Relaxed structures from a DFT study of O on Ge's site in Ge (Fd-3m)

They can include metastable forms and reference structures, such as a clean host or a free molecule. Learned potentials proposed many of the starting structures, and made any amorphous part.

A periodic cell (Ge255O), relaxed in r2SCAN:
256
Lattice="-11.3521 11.3521 11.3521 11.3521 -11.3521 11.3521 11.3521 11.3521 -11.3521" pbc="T T T"
Ge 11.394 11.278 -8.501
Ge 7.198 12.779 -7.199
Ge 9.931 9.904 -7.093
Ge 8.5 5.664 -5.664
Ge 14.202 5.656 -5.654
Ge 5.677 8.512 -5.677
Ge 11.355 8.492 -5.671
Ge 8.526 11.351 -5.697
Ge 5.74 14.182 -5.741
Ge 4.252 7.105 -4.253
Ge 7.1 9.938 -4.27
Ge 4.298 12.778 -4.299
Ge 4.261 18.435 -4.262
Ge 12.775 4.246 -4.24
Ge 7.071 4.254 -4.239
Ge 9.926 7.083 -4.25
Ge 2.853 8.562 -2.854
Ge 5.693 11.366 -2.85
Ge 2.863 14.186 -2.863
Ge 8.5 2.841 -2.824
Ge 14.2 2.834 -2.824
Ge 5.646 5.67 -2.825
Ge 11.352 5.671 -2.83
Ge 8.508 8.511 -2.841
Ge 11.348 11.348 -2.846
Ge 2.837 19.841 -2.838
Ge 2.67 2.822 -2.671
Ge 7.077 1.419 -1.411
Ge 12.775 1.414 -1.412
Ge 18.486 1.428 -1.417
Ge 4.208 4.268 -1.393
Ge 9.926 4.258 -1.411
Ge 15.625 4.255 -1.41
Ge 7.08 7.094 -1.419
Ge 12.773 7.097 -1.42
Ge 1.444 7.157 -1.443
Ge 9.93 9.929 -1.422
Ge 4.271 9.961 -1.426
Ge 1.43 12.779 -1.431
Ge 7.109 12.778 -1.426
Ge 4.269 15.6 -1.427
Ge 1.42 18.422 -1.42
Ge 1.23 1.246 -1.231
Ge 14.197 -0.004 0.004
Ge 5.647 2.838 -0.002
Ge 11.351 2.836 0
Ge 17.055 2.838 0.003
Ge 2.801 5.715 0.002
Ge 8.504 5.68 0.003
Ge 14.198 5.68 -0.002
Ge -0.001 8.533 0.001
Ge 5.67 8.525 -0.004
Ge 11.351 8.513 0
Ge 2.843 11.366 0
Ge 8.517 11.353 -0.001
Ge -0.001 14.187 0
Ge 5.688 14.188 -0.001
Ge 2.846 17.008 -0.001
Ge -0.001 19.831 0
Ge -1.233 1.246 1.232
Ge 1.165 4.298 1.167
Ge 7.08 -1.418 1.418
Ge 12.773 -1.423 1.421
Ge 4.216 1.428 1.418
Ge 9.927 1.414 1.413
Ge 15.625 1.419 1.412
Ge 7.077 4.255 1.411
Ge 12.775 4.257 1.412
Ge 4.244 7.117 1.423
Ge 9.929 7.097 1.42
Ge -1.445 7.157 1.445
Ge 7.095 9.938 1.422
Ge 12.772 9.929 1.423
Ge 1.415 9.954 1.417
Ge -1.432 12.779 1.432
Ge 4.266 12.777 1.424
Ge 1.428 15.6 1.429
Ge -1.422 18.422 1.421
Ge 4.274 18.413 1.425
Ge 1.446 21.202 1.447
Ge -2.672 2.822 2.672
Ge 2.675 2.885 2.676
Ge 8.509 -2.835 2.842
Ge 14.193 -2.841 2.844
Ge 5.652 0.005 2.833
Ge 11.353 0.001 2.834
Ge 17.049 -0.001 2.825
Ge 8.502 2.834 2.825
Ge 14.202 2.841 2.825
Ge 0 5.714 2.803
Ge 5.652 5.676 2.823
Ge 11.35 5.671 2.831
Ge 2.836 8.54 2.838
Ge 8.509 8.517 2.842
Ge 11.354 11.348 2.847
Ge -0.002 11.366 2.845
Ge 5.684 11.361 2.845
Ge -0.002 17.008 2.847
Ge -2.84 19.841 2.839
Ge -2.856 8.562 2.855
Ge -2.865 14.186 2.864
Ge 2.859 14.189 2.861
Ge 2.86 19.805 2.862
Ge 1.416 1.428 4.217
Ge 7.078 1.42 4.244
Ge 12.777 1.426 4.242
Ge 9.927 4.246 4.241
Ge -1.395 4.268 4.21
Ge 4.167 4.255 4.168
Ge 15.631 4.254 4.24
Ge 1.421 7.117 4.245
Ge 7.083 7.09 4.249
Ge 7.102 -4.262 4.268
Ge 12.771 -4.258 4.272
Ge 4.254 -1.431 4.255
Ge 9.929 -1.414 4.256
Ge 15.622 -1.414 4.251
Ge -4.254 7.105 4.254
Ge 12.775 7.083 4.251
Ge 4.261 9.947 4.262
Ge 9.933 9.934 4.271
Ge -1.428 9.961 4.272
Ge -4.301 12.778 4.3
Ge 1.422 12.777 4.268
Ge 7.108 12.773 4.274
Ge -1.429 15.6 4.271
Ge 4.293 15.601 4.295
Ge -4.263 18.435 4.263
Ge 1.423 18.413 4.276
Ge -0.003 2.838 5.648
Ge 5.617 2.839 5.619
Ge -2.827 5.67 5.648
Ge 8.529 -5.676 5.699
Ge 14.177 -5.683 5.705
Ge 5.68 -2.841 5.681
Ge 11.356 -2.827 5.681
Ge 2.832 0.005 5.654
Ge 8.506 0.008 5.668
Ge 14.202 0.014 5.658
Ge 11.352 2.836 5.664
Ge 2.821 5.676 5.654
Ge 8.5 5.656 5.655
Ge 14.202 5.664 5.665
Ge -5.679 8.512 5.678
Ge -0.006 8.525 5.672
Ge 5.67 8.511 5.672
Ge 11.347 8.492 5.672
Ge -2.852 11.366 5.695
Ge 2.844 11.361 5.685
Ge 8.518 11.356 5.699
Ge -5.743 14.182 5.742
Ge -0.002 14.188 5.689
Ge 5.733 14.191 5.734
Ge 12.745 -7.085 7.143
Ge 4.267 -4.262 7.104
Ge 9.928 -4.235 7.108
Ge 1.416 -1.418 7.082
Ge 7.089 -1.405 7.091
Ge 12.777 -1.391 7.081
Ge -1.412 1.419 7.079
Ge 4.242 1.42 7.079
Ge 9.928 1.425 7.085
Ge 7.056 4.249 7.058
Ge 12.779 4.248 7.083
Ge -4.241 4.254 7.072
Ge 1.409 4.255 7.079
Ge -1.421 7.094 7.081
Ge 4.248 7.09 7.085
Ge 9.927 7.061 7.077
Ge -4.272 9.938 7.102
Ge 1.42 9.938 7.097
Ge 7.096 9.921 7.098
Ge 12.771 9.903 7.094
Ge -1.427 12.778 7.111
Ge 4.272 12.773 7.109
Ge 7.183 -7.097 7.184
Ge -7.2 12.779 7.2
Ge 5.697 -5.676 8.53
Ge 2.84 -2.835 8.511
Ge 8.514 -2.812 8.515
Ge 5.666 0.008 8.508
Ge 11.352 0.014 8.508
Ge -2.826 2.841 8.502
Ge 2.823 2.834 8.503
Ge 8.491 2.837 8.492
Ge -5.665 5.664 8.502
Ge 0.001 5.68 8.506
Ge 5.654 5.656 8.502
Ge 11.352 5.656 8.506
Ge -2.843 8.511 8.509
Ge 2.841 8.517 8.511
Ge 8.49 8.453 8.492
Ge 11.308 11.278 8.501
Ge -5.699 11.351 8.528
Ge -0.003 11.353 8.519
Ge 5.697 11.356 8.519
Ge 11.352 -5.637 8.55
Ge 8.674 -8.469 8.676
Ge 7.107 -4.235 9.93
Ge 4.254 -1.414 9.931
Ge 9.935 -1.398 9.937
Ge 1.412 1.414 9.928
Ge 7.084 1.425 9.929
Ge 4.24 4.246 9.929
Ge 9.922 4.248 9.924
Ge -1.412 4.258 9.928
Ge -4.252 7.083 9.928
Ge 1.419 7.097 9.931
Ge 7.075 7.061 9.929
Ge -7.095 9.904 9.932
Ge -1.424 9.929 9.932
Ge 4.269 9.934 9.935
Ge 9.904 9.85 9.906
Ge 10.18 -7.052 10.182
Ge 5.67 8.492 11.349
Ge -2.848 11.348 11.35
Ge 8.5 11.278 11.31
O 11.349 -9.519 11.35
Ge 8.548 -5.637 11.354
Ge 5.68 -2.827 11.357
Ge 2.833 0.001 11.354
Ge 8.506 0.014 11.353
Ge -0.001 2.836 11.353
Ge 5.662 2.836 11.354
Ge -2.832 5.671 11.354
Ge 2.829 5.671 11.352
Ge 8.504 5.656 11.354
Ge -5.673 8.492 11.356
Ge -0.001 8.513 11.353
Ge -8.502 11.278 11.396
Ge 7.141 -7.085 12.747
Ge 4.27 -4.258 12.772
Ge 7.079 -1.391 12.779
Ge -1.414 1.414 12.777
Ge 4.241 1.426 12.779
Ge -4.242 4.246 12.776
Ge 7.081 4.248 12.78
Ge 1.41 4.257 12.777
Ge -1.421 7.097 12.775
Ge 4.249 7.083 12.777
Ge 7.092 9.903 12.773
Ge 5.704 -5.683 14.178
Ge 2.842 -2.841 14.194
Ge 5.657 0.014 14.203
Ge -2.825 2.834 14.202
Ge 2.824 2.841 14.203
Ge -5.656 5.656 14.203
Ge -0.003 5.68 14.199
Ge 5.663 5.664 14.203
Ge 4.25 -1.414 15.623
Ge 1.41 1.419 15.626
Ge -1.411 4.255 15.626
Ge 4.238 4.254 15.633
Ge 2.824 -0.001 17.051
Ge 0.001 2.838 17.057
Ge -1.418 1.428 18.487

A periodic cell (Ge255O, charge -2), relaxed in r2SCAN:
256
Lattice="-11.3521 11.3521 11.3521 11.3521 -11.3521 11.3521 11.3521 11.3521 -11.3521" pbc="T T T"
Ge 11.264 11.358 -8.587
Ge 8.601 14.089 -8.601
Ge 12.777 7.089 -7.091
Ge 9.943 9.92 -7.109
Ge 7.122 12.787 -7.122
Ge 8.51 5.668 -5.67
Ge 14.197 5.672 -5.669
Ge 5.679 8.515 -5.68
Ge 11.345 8.503 -5.677
Ge 8.517 11.345 -5.698
Ge 5.689 14.18 -5.689
Ge 7.087 4.254 -4.255
Ge 4.26 7.102 -4.26
Ge 9.935 7.085 -4.253
Ge 7.103 9.937 -4.265
Ge 12.771 9.931 -4.275
Ge 4.262 12.779 -4.263
Ge 7.096 15.606 -4.264
Ge 4.256 18.436 -4.256
Ge 12.779 4.254 -4.247
Ge 2.859 8.563 -2.859
Ge 11.352 11.349 -2.85
Ge 8.501 2.838 -2.826
Ge 14.203 2.836 -2.829
Ge 5.664 5.67 -2.836
Ge 11.351 5.669 -2.83
Ge 8.512 8.511 -2.84
Ge 5.69 11.365 -2.845
Ge 2.84 14.189 -2.84
Ge 5.681 17.02 -2.841
Ge 2.842 19.852 -2.842
Ge 4.227 4.231 -1.457
Ge 7.073 1.416 -1.415
Ge 12.778 1.416 -1.414
Ge 18.512 1.388 -1.361
Ge 9.928 4.254 -1.412
Ge 15.628 4.25 -1.408
Ge 7.089 7.094 -1.422
Ge 12.774 7.095 -1.42
Ge 1.448 7.158 -1.448
Ge 9.935 9.932 -1.424
Ge 4.273 9.96 -1.422
Ge 1.418 12.778 -1.418
Ge 7.107 12.78 -1.422
Ge 4.259 15.608 -1.417
Ge 1.414 18.446 -1.415
Ge 1.169 1.576 -1.169
Ge 2.87 5.732 -0.057
Ge 5.642 2.835 -0.004
Ge 11.352 2.833 0
Ge 17.061 2.835 0.004
O -0.001 4.044 0.001
Ge 8.505 5.676 0.004
Ge 14.198 5.676 -0.003
Ge -0.001 8.528 0
Ge 5.684 8.531 -0.003
Ge 11.352 8.514 0
Ge 2.843 11.363 0.004
Ge 8.52 11.355 0
Ge -0.001 14.196 0
Ge 5.684 14.192 0.002
Ge 2.84 17.027 0.001
Ge -0.001 19.873 0
Ge 19.939 0.006 0.088
Ge -1.17 1.575 1.17
Ge 1.247 4.452 1.248
Ge 1.42 -1.408 1.421
Ge 7.077 -1.422 1.419
Ge 4.191 1.388 1.362
Ge 9.926 1.416 1.415
Ge 15.63 1.416 1.416
Ge 7.075 4.25 1.408
Ge 12.775 4.254 1.412
Ge 4.265 7.113 1.412
Ge 9.929 7.095 1.421
Ge -1.449 7.158 1.449
Ge 1.42 9.944 1.421
Ge 7.102 9.942 1.424
Ge 12.768 9.932 1.424
Ge -1.419 12.778 1.419
Ge 4.267 12.776 1.429
Ge 1.43 15.609 1.43
Ge -1.416 18.446 1.415
Ge 4.26 18.441 1.426
Ge 2.663 2.83 2.664
Ge 8.506 -2.837 2.841
Ge 14.192 -2.841 2.84
Ge 5.637 0.012 2.814
Ge 11.352 0.003 2.831
Ge 17.05 -0.007 2.835
Ge 8.501 2.836 2.829
Ge 14.202 2.838 2.827
Ge 5.654 5.668 2.828
Ge 11.352 5.669 2.831
Ge 2.837 8.521 2.838
Ge 8.511 8.515 2.846
Ge 14.191 8.511 2.841
Ge 0.003 11.363 2.844
Ge -2.841 14.189 2.841
Ge 0 17.027 2.84
Ge -2.843 19.852 2.843
Ge 2.827 19.863 2.827
Ge -0.058 5.732 2.871
Ge -2.86 8.563 2.86
Ge 11.352 11.349 2.851
Ge 5.687 11.361 2.853
Ge 2.861 14.195 2.862
Ge 4.145 4.233 4.146
Ge 4.246 -1.423 4.246
Ge 15.616 -1.415 4.249
Ge 1.361 1.388 4.192
Ge 7.067 1.417 4.236
Ge 12.774 1.428 4.245
Ge -1.458 4.231 4.228
Ge 9.925 4.254 4.247
Ge 7.099 -4.265 4.272
Ge 12.774 -4.259 4.263
Ge 9.928 -1.411 4.25
Ge 15.616 4.254 4.256
Ge -4.261 7.102 4.261
Ge 1.411 7.113 4.266
Ge 7.08 7.087 4.253
Ge 12.768 7.085 4.253
Ge 4.26 9.936 4.261
Ge 9.932 9.931 4.275
Ge -1.423 9.96 4.273
Ge -4.264 12.779 4.263
Ge 1.428 12.776 4.268
Ge 7.116 12.769 4.285
Ge -1.418 15.608 4.26
Ge 4.298 15.603 4.298
Ge -4.257 18.436 4.257
Ge 2.813 0.012 5.638
Ge -0.004 2.835 5.643
Ge 5.61 2.845 5.611
Ge 8.524 -5.684 5.698
Ge 14.188 -5.682 5.688
Ge 5.671 -2.834 5.672
Ge 11.355 -2.821 5.668
Ge 8.499 0.008 5.664
Ge 14.197 0.013 5.662
Ge 11.35 2.84 5.668
Ge -2.837 5.67 5.665
Ge 2.827 5.668 5.654
Ge 8.506 5.672 5.669
Ge 14.193 5.668 5.67
Ge -5.681 8.515 5.68
Ge -0.004 8.531 5.685
Ge 5.68 8.518 5.681
Ge 11.358 8.503 5.677
Ge -2.846 11.365 5.691
Ge 2.852 11.36 5.688
Ge 8.538 11.364 5.715
Ge -5.69 14.18 5.689
Ge 0.001 14.192 5.685
Ge 5.741 14.197 5.742
Ge 12.809 -7.121 7.125
Ge 4.271 -4.265 7.1
Ge 9.94 -4.239 7.087
Ge 7.091 -1.416 7.092
Ge 12.774 -1.393 7.079
Ge -1.416 1.416 7.074
Ge 4.236 1.417 7.068
Ge 9.923 1.424 7.085
Ge 1.407 4.25 7.076
Ge 7.053 4.251 7.054
Ge 12.769 4.256 7.093
Ge -1.423 7.094 7.09
Ge 4.252 7.087 7.081
Ge 9.926 7.089 7.092
Ge -4.265 9.937 7.104
Ge 1.423 9.942 7.103
Ge 7.106 9.93 7.106
Ge 12.76 9.92 7.11
Ge -7.123 12.787 7.123
Ge -1.423 12.78 7.108
Ge 4.284 12.769 7.116
Ge 7.206 -7.119 7.207
Ge 5.698 -5.684 8.525
Ge 11.409 -5.62 8.482
Ge 2.84 -2.837 8.507
Ge 8.514 -2.831 8.515
Ge 5.664 0.008 8.499
Ge 11.348 0.011 8.509
Ge -2.827 2.838 8.502
Ge 2.829 2.836 8.501
Ge 8.49 2.843 8.491
Ge 0.003 5.676 8.506
Ge 5.669 5.672 8.507
Ge 11.351 5.675 8.512
Ge -2.841 8.511 8.513
Ge 2.845 8.515 8.512
Ge 8.524 8.511 8.525
Ge -5.699 11.345 8.518
Ge -0.001 11.355 8.521
Ge 5.714 11.364 8.539
Ge -8.602 14.089 8.602
Ge 8.688 -8.522 8.689
Ge 7.086 -4.239 9.941
Ge 4.249 -1.411 9.928
Ge 9.931 -1.408 9.932
Ge 1.414 1.416 9.926
Ge 7.084 1.424 9.924
Ge -1.412 4.254 9.929
Ge 4.247 4.254 9.925
Ge 9.921 4.257 9.922
Ge -4.254 7.085 9.936
Ge 1.42 7.095 9.93
Ge 7.091 7.089 9.927
Ge -7.11 9.92 9.944
Ge -1.424 9.932 9.935
Ge 4.275 9.931 9.933
Ge 9.931 9.944 9.932
Ge 10.104 -6.901 10.105
Ge 8.508 0.011 11.349
Ge -5.678 8.503 11.346
Ge -8.589 11.358 11.265
Ge 8.481 -5.62 11.409
Ge 5.667 -2.821 11.356
Ge 2.831 0.003 11.353
Ge 0 2.833 11.352
Ge 5.667 2.84 11.351
Ge -2.831 5.669 11.351
Ge 2.83 5.669 11.353
Ge 8.512 5.675 11.351
Ge 0 8.514 11.352
Ge 5.677 8.503 11.359
Ge -2.851 11.349 11.352
Ge 2.85 11.349 11.352
Ge 7.124 -7.121 12.81
Ge 4.262 -4.259 12.775
Ge 7.078 -1.393 12.775
Ge -1.415 1.416 12.778
Ge 4.244 1.428 12.775
Ge -4.248 4.254 12.779
Ge 1.412 4.254 12.776
Ge 7.092 4.256 12.769
Ge -1.421 7.095 12.775
Ge 4.252 7.085 12.769
Ge 1.423 9.932 12.769
Ge 7.109 9.92 12.761
Ge 5.687 -5.682 14.189
Ge 5.661 0.013 14.198
Ge -2.83 2.836 14.203
Ge 2.826 2.838 14.203
Ge -5.67 5.672 14.198
Ge -0.004 5.676 14.198
Ge 5.67 5.668 14.194
Ge 4.248 -1.415 15.617
Ge 1.415 1.416 15.631
Ge -1.408 4.25 15.628
Ge 4.255 4.254 15.617
Ge 2.834 -0.007 17.051
Ge 0.003 2.835 17.062
Ge -1.362 1.388 18.513
Ge 0.087 0.006 19.94
